Relaxed structures: amorphous As18Si11Te45.4Se25.6

A learned potential made each cell by melting and quenching, and set its density. DFT then relaxed only the atoms.

A cell of the glass (As14Se20Si9Te36), relaxed in r2SCAN-D3:
79
Lattice="13.863 0 0 0 13.863 0 0 0 13.863" pbc="T T T"
As 1.408 10.337 0.054
Te 13.331 12.053 0.184
Se 7.667 13.614 0.281
Se 3.914 7.381 0.444
Se 4.493 3.716 0.868
Te 10.804 8.806 0.86
Si 2.933 5.356 0.956
Si 3.027 11.811 1.009
Te 11.004 2.215 1.084
Te 10.014 13.558 1.551
Te 11.959 5.429 1.702
Se 4.795 10.524 1.681
As 0.118 3.778 2.218
Si 3.427 8.74 2.193
Se 1.241 9.377 2.29
Te 8.678 10.245 2.264
Se 13.662 13.165 2.491
Se 1.791 5.376 2.949
Te 7.739 7.623 2.928
Si 2.033 12.812 2.904
Te 7.792 3.131 3.038
Se 6.223 5.074 3.308
Se 3.161 0.868 3.504
Te 10.941 11.06 4.335
Te 3.85 7.721 4.434
Te 12.351 8.547 4.384
Te 13.053 3.01 4.534
Si 6.234 8.454 4.799
Te 9.305 13.58 4.794
Se 6.456 10.715 4.859
Se 2.131 11.693 4.914
Si 3.014 13.698 5.54
As 12.477 5.349 5.641
Te 7.474 2.318 5.717
Se 10.045 5.389 5.731
Te 5.54 4.356 6.032
Se 5.005 13.475 6.651
As 12.128 11.421 6.751
Se 1.728 1.175 6.874
Se 6.507 7.787 6.931
Te 2.18 5.691 7.102
Te 12.629 8.903 7.097
As 6.943 10.336 7.19
Te 8.427 12.933 7.41
Si 10.28 4.532 7.827
As 4.735 11.375 7.858
Se 12.558 4.73 8.014
As 9.514 2.281 8.184
Te 2.61 8.154 8.273
Si 10.348 11.562 8.351
Te 11.888 1.226 8.65
Te 5.129 3.208 8.656
As 2.999 0.873 8.887
Se 8.902 5.792 9.146
Se 9.336 9.687 9.176
As 3.071 4.674 9.351
Te 1.633 12.594 9.893
Te 1.462 2.698 10.021
Te 5.668 12.269 10.102
Te 11.11 13.005 10.276
Te 13.109 9.937 10.527
Te 8.32 2.123 10.686
Te 1.287 8.007 10.656
As 10.846 8.556 10.79
Se 6.245 8.656 10.903
Si 9.199 4.451 10.982
As 3.479 11.611 11.418
Te 11.693 4.475 11.488
Te 5.837 6.168 11.468
Te 12.1 1.944 12.372
As 3.388 3.037 12.645
As 9.999 10.086 12.55
Te 8.089 5.664 12.902
Se 1.667 4.726 13.007
Te 7.393 9.541 13.004
As 3.973 13.283 13.276
Te 1.938 0.984 13.43
Te 7.373 2.173 13.653
Te 13.11 7.123 13.756

A cell of the glass (As14Se20Si9Te36), relaxed in r2SCAN-D3:
79
Lattice="13.863 0 0 0 13.863 0 0 0 13.863" pbc="T T T"
Se 10.047 11.711 0.087
As 2.893 4.142 0.327
As 13.322 5.559 0.516
As 12.089 0.339 0.973
Te 8.21 1.786 1.124
Si 5.325 9.582 1.197
As 7.774 4.34 1.467
Te 0.26 1.967 1.599
Se 6.473 11.47 1.773
As 12.331 3.838 2.046
Se 3.179 9.659 1.998
Si 10.8 10.841 2.108
Te 10.604 8.333 2.206
Te 5.386 3.457 2.297
Se 6.101 7.719 2.303
Te 13.068 11.753 2.799
Se 2.693 6.122 3.074
Te 0.346 7.261 3.326
Si 4.057 7.955 3.277
Te 8.945 5.097 3.68
Se 9.496 11.719 3.734
As 5.395 11.775 3.933
Te 11.126 1.417 4.277
Te 13.103 4.979 4.3
Te 6.84 0.036 4.494
Si 11.405 12.835 4.473
Te 5.332 4.503 4.842
Te 1.584 11.448 5.059
Te 7.766 3.417 5.523
Te 6.474 10.047 5.592
Te 4.267 8.422 5.751
Se 3.202 0.689 5.91
As 13.311 10.179 5.937
Te 10.912 7.856 6.085
Se 11.879 12.065 6.571
Te 2.412 3.5 6.689
Te 5.601 0.559 6.872
Te 1.556 6.142 6.98
Te 9.817 1.085 7.418
Se 13.794 0.633 7.52
Te 11.362 3.46 7.509
As 2.605 11.342 7.482
Te 8.679 7.963 7.711
Si 2.025 13.626 7.74
Te 5.766 5.911 8.199
Te 12.446 6.588 8.276
Te 0.486 10.064 8.398
Se 8.193 12.228 8.42
As 1.004 2.447 8.71
As 9.985 10.64 9.274
Se 2.72 0.926 9.579
As 7.697 4.815 9.637
Te 2.457 7.037 9.551
Se 5.079 10.484 9.591
As 3.914 4.786 9.673
Te 10.307 7.486 9.948
As 9.269 1.276 9.997
Te 6.758 2.399 10.032
Si 7.016 11.471 10.205
Te 10.879 3.295 10.259
Se 11.361 12.326 10.451
Te 0.114 6.24 10.968
Se 8.506 9.954 11.057
Se 2.093 9.761 11.581
Si 4.137 10.512 11.695
Si 4.933 5.094 11.821
Se 7.093 5.817 11.768
Te 6.605 13.17 12.046
Si 11.889 11.633 12.532
Se 4.133 12.661 12.454
Te 4.522 2.73 12.615
Te 0.516 3.754 12.708
Se 5.665 9.165 12.855
Te 12.933 9.354 12.859
Se 13.39 13.317 12.978
Te 11.02 5.799 13.152
Se 3.665 6.246 13.347
Te 10.442 1.905 13.393
As 10.561 8.378 13.429

A cell of the glass (As14Se20Si8Te35), relaxed in r2SCAN-D3:
77
Lattice="13.7502 0 0 0 13.7502 0 0 0 13.7502" pbc="T T T"
As 4.117 1.262 0.232
As 7.254 2.311 0.454
Te 9.448 6.566 0.66
As 3.481 3.595 0.91
As 5.673 4.804 0.874
Te 12.425 1.511 1.182
Te 8.873 9.269 1.284
Te 4.865 7.224 1.631
Se 9.394 13.096 1.696
Se 8.681 2.998 2.283
Te 2.273 6.744 2.287
Te 11.371 5.983 2.591
As 10.286 1.314 2.775
As 12.424 8.383 2.858
Te 0.468 3.324 3.068
Te 1.758 0.885 3.183
Te 4.319 12.406 3.221
Te 6.267 0.588 3.437
Te 10.164 9.516 3.653
Te 5.97 10.276 3.955
Se 0.898 11.2 3.983
Te 4.501 2.736 4.068
Te 2.233 5.058 4.532
Te 7.821 7.278 4.663
As 6.592 3.925 5.164
Se 11.918 13.137 5.211
Te 13.112 7.828 5.347
Se 5.611 6.086 5.375
As 9.798 3.967 5.572
Si 1.048 9.697 5.698
Si 0.299 12.55 5.766
Se 3.022 8.595 5.95
Te 1.641 0.886 6.121
Si 4.749 10.121 6.144
Se 12.032 3.151 6.301
Te 9.41 6.331 6.708
Si 11.525 0.967 6.837
Se 9.27 0.621 6.996
Se 4.242 12.169 6.978
Si 8.848 2.83 7.423
Se 6.569 3.021 7.443
Se 0.471 11.013 7.472
Se 6.11 9.315 7.833
Te 0.829 6.749 8.546
Te 3.557 3.655 8.564
Te 4.394 6.328 8.696
As 11.931 6.486 8.677
Si 5.388 11.29 8.737
Te 0.845 3.815 8.996
Te 12.31 0.231 9.134
Se 11.34 8.798 9.077
Te 1.244 0.809 9.259
Se 9.853 3.461 9.376
Se 7.058 12.703 9.404
Se 8.082 7.781 10.193
Se 2.875 7.361 10.324
As 8.178 2.282 10.687
Se 4.183 11.192 10.69
Se 11.549 5.734 10.943
Te 9.915 11.163 11.086
As 10.175 8.537 11.165
Si 5.719 12.794 11.264
Te 5.045 1.47 11.479
Te 0.567 11.02 11.487
Se 9.661 0.682 11.825
As 6.01 4.947 12.161
Te 13.239 7.041 12.337
Te 6.663 7.529 12.292
Te 2.322 4.182 12.373
As 8.245 3.884 12.546
Te 12.066 3.258 12.798
Te 11.911 11.353 12.9
Te 1.646 0.892 13.189
Te 6.655 12.076 13.455
Si 8.318 0.231 13.637
As 0.172 4.915 13.735
Te 1.86 11.875 13.711

A cell of the glass (As14Se20Si9Te36), relaxed in r2SCAN-D3:
79
Lattice="13.863 0 0 0 13.863 0 0 0 13.863" pbc="T T T"
As 6.196 12.493 0.028
As 13.758 5.619 0.816
Se 10.142 13.529 0.758
Se 2.955 10.67 0.91
Si 9.373 1.816 1.075
Si 0.91 11.604 1.106
Se 0.917 0.02 1.154
Te 5.225 0.775 1.194
Se 11.081 3.346 1.231
As 9.805 5.387 1.165
Se 1.472 7.138 1.838
Te 5.941 8.74 1.753
Se 8.533 8.801 1.977
Si 11.834 6.361 2.069
Se 11.607 8.605 2.36
Te 1.517 3.377 2.794
Si 6.792 0.458 3.136
Se 8.42 2.055 3.146
Se 13.739 11.22 3.126
Se 7.734 12.261 3.082
Se 8.543 5.285 3.295
Si 0.245 13.451 3.315
Te 4.562 5.284 3.543
As 2.001 5.746 3.817
Si 8.746 7.461 3.828
Te 12.138 0.98 3.93
Si 5.29 7.652 3.928
Te 12.144 5.657 4.478
Te 3.329 9.2 4.748
As 10.936 8.027 4.765
Se 1.723 0.252 4.922
As 0.409 2.285 4.934
As 6.686 11.154 4.942
Se 5.607 0.982 5.003
Se 7.069 7.729 5.405
As 0.272 8.816 5.569
Te 9.934 13.178 6.209
Te 8.881 10.595 6.319
Se 0.03 11.049 6.274
Si 6.23 13.069 6.304
Te 10.021 2.564 6.518
Te 1.687 4.562 6.767
Te 9.728 6.353 7.364
Te 4.147 9.608 7.385
Te 5.825 4.673 7.607
Te 4.127 12.432 7.629
Te 0.229 7.897 7.919
As 7.992 13.5 7.915
Se 8.01 2.083 8.011
Te 3.658 6.205 8
Te 4.622 2.102 8.203
Te 12.071 2.686 8.366
As 0.17 10.551 8.64
Te 13.36 13.592 8.605
Te 2.137 2.863 8.959
Te 11.577 5.439 9.186
Te 8.538 7.985 9.388
Te 11.558 11.01 9.383
As 6.906 11.565 10.412
Se 10.651 8.815 10.503
Te 2.737 9.935 10.854
Te 1.457 5.859 11.005
Te 8.945 5.118 11.073
Te 4.606 7.971 11.349
Te 9.896 2.416 11.407
Te 13.095 13.706 11.374
Se 9.012 12.194 11.479
Te 4.902 4.001 11.594
Te 5.318 13.301 11.554
Te 13.277 2.484 11.959
Te 6.885 9.459 12.038
Se 2.071 2.186 12.264
Te 13.146 6.869 12.464
As 2.679 4.409 12.903
Te 6.79 5.542 12.905
As 7.898 2.007 13.067
As 1.764 9.195 13.18
Si 8.282 13.507 13.217
Se 13.613 10.547 13.332

A cell of the glass (As14Se20Si8Te35), relaxed in r2SCAN-D3:
77
Lattice="13.7502 0 0 0 13.7502 0 0 0 13.7502" pbc="T T T"
Te 11.109 5.866 0.107
Si 11.509 10.376 0.317
Se 13.571 13.439 0.305
Se 9.2 4.198 0.407
Te 6.79 6.385 0.581
Te 5.668 8.897 0.647
Se 9.544 9.404 1.009
Te 3.02 8.446 1.051
Se 12.262 2.49 1.586
Te 5.474 1.313 1.697
Se 12.812 9.943 2.159
Te 9.967 13.059 2.186
Si 10.913 8.779 2.73
Te 11.489 6.302 2.82
Se 6.653 11.631 2.938
Te 5.602 5.872 3.127
Si 11.441 1.065 3.171
Se 3.003 12.719 3.359
Si 5.22 13.313 3.469
Se 1.66 4.236 3.554
Te 7.876 4.452 3.932
Se 13.331 0.351 4.208
Se 7.603 8.299 4.294
As 3.564 3.116 4.363
As 4.079 9.136 4.395
Se 10.02 1.942 4.788
Te 9.848 9.573 4.912
As 6.251 10.194 4.879
Si 2.95 11.128 4.988
Te 1.851 6.396 5.127
Se 5.909 0.417 5.528
Se 0.759 10.607 5.513
Se 2.29 1.699 5.924
Te 4.325 5.171 6.03
Te 11.941 7.477 6.122
As 12.134 13.442 6.221
Te 7.047 3.877 6.503
As 11.611 2.082 6.632
Si 4.053 0.678 6.879
Te 3.86 8.368 6.874
Te 3.683 11.896 7.397
Te 0.174 5.918 7.465
Si 1.141 11.471 7.599
Te 7.674 10.692 7.863
Se 0.13 13.482 7.921
Te 9.366 5.25 8.167
Se 9.827 1.733 8.275
As 10.424 7.767 8.287
As 4.549 1.735 8.993
As 6.724 8.55 9.117
Se 0.746 9.963 9.268
Te 6.777 0.411 9.46
Te 1.2 3.233 9.522
Te 9.817 11.417 9.452
Se 3.643 6.175 9.565
Te 11.834 6.131 9.708
Te 11.223 0.963 10.252
Se 4.867 9.615 10.252
Te 7.817 5.292 10.453
Te 3.256 13.733 10.5
As 13.325 11.33 10.906
Si 2.493 4.84 10.986
As 1.05 1.227 11.197
Te 8.345 8.165 11.185
As 4.437 7.575 11.437
Se 11.75 2.98 11.788
Te 8.501 11.167 11.836
Te 7.436 1.439 11.894
Te 12.142 9.205 11.911
Te 0.796 6.259 12.213
As 2.23 8.435 12.266
Te 3.995 3.633 12.584
Te 1.259 11.606 12.962
Te 1.744 2.384 13.463
Te 6.392 13.181 13.516
As 11.231 12.716 13.631
As 10.468 2.185 13.68

A cell of the glass (As14Se20Si9Te36), relaxed in r2SCAN-D3:
79
Lattice="13.863 0 0 0 13.863 0 0 0 13.863" pbc="T T T"
Te 1.004 7.53 0.185
Te 7.348 2.154 0.37
Te 8.667 7.264 0.375
As 1.579 11.825 0.359
As 8.821 9.826 0.819
Te 13.067 4.386 1.247
Te 11.462 9.736 1.231
Si 10.682 3.342 1.533
Te 10.98 0.845 1.723
Te 4.968 7.068 1.957
Te 3.602 4.745 2.059
As 13.747 11.943 2.162
As 7.532 6.742 2.707
Se 1.131 10.061 3.102
Te 1.713 13.729 3.09
Se 11.387 7.823 3.203
Te 7.581 2.247 3.29
Te 7.81 9.309 3.266
Se 10.187 4.391 3.496
Te 5.02 1.292 3.632
Se 4.712 11.117 3.586
As 12.618 4.87 3.89
Si 2.545 11.569 4.081
Te 2.05 5.07 4.469
Te 12.98 2.397 4.578
Te 8.067 12.609 4.623
Si 5.55 12.913 4.751
As 12.068 9.13 5.04
As 5.645 4.831 5.391
Se 11.061 13.743 5.586
Te 1.732 2.647 5.668
Te 4.319 7.063 5.91
Se 0.15 7.878 5.956
Te 13.591 12.845 6.052
Te 8.427 2.789 6.222
Te 6.694 8.464 6.236
Te 7.866 5.636 6.505
Te 2.328 11.235 6.582
Se 10.666 8.226 6.892
Te 8.465 11.154 6.991
Te 4.544 12.975 7.092
Te 4.518 3.415 7.342
Si 10.464 12.698 7.487
Si 12.61 7.38 7.672
Te 6.545 1.566 7.842
Se 12.568 5.09 8.003
As 11.205 1.865 8.484
As 12.669 12.235 8.467
Se 9.432 0.29 8.903
As 5.146 6.305 9.177
Te 5.09 8.929 9.247
Se 13.504 8.544 9.42
Se 12.879 0.479 9.595
Te 2.649 5.646 9.987
Se 3.121 1.418 10.099
Si 11.566 5.067 10.075
Se 10.408 3.149 10.384
Te 9.882 6.911 10.355
Te 8.219 10.059 10.629
As 10.783 10.784 10.652
Se 3.34 11.528 10.709
Si 3.475 3.521 11.059
Te 7.178 12.604 11.059
As 11.812 8.538 11.17
Se 5.754 3.562 11.258
As 3.586 9.17 11.402
Se 13.307 5.235 11.558
Te 6.149 6.059 11.603
Si 4.982 12.014 12.201
Si 2.695 0.916 12.319
Te 0.634 9.868 12.625
Se 0.781 13.588 12.742
Te 11.427 11.9 12.94
Se 2.359 3.063 13.03
Se 4.558 0.072 13.398
As 12.503 6.546 13.455
Te 5.091 9.902 13.517
Te 9.2 13.779 13.571
Se 9.148 3.975 13.823
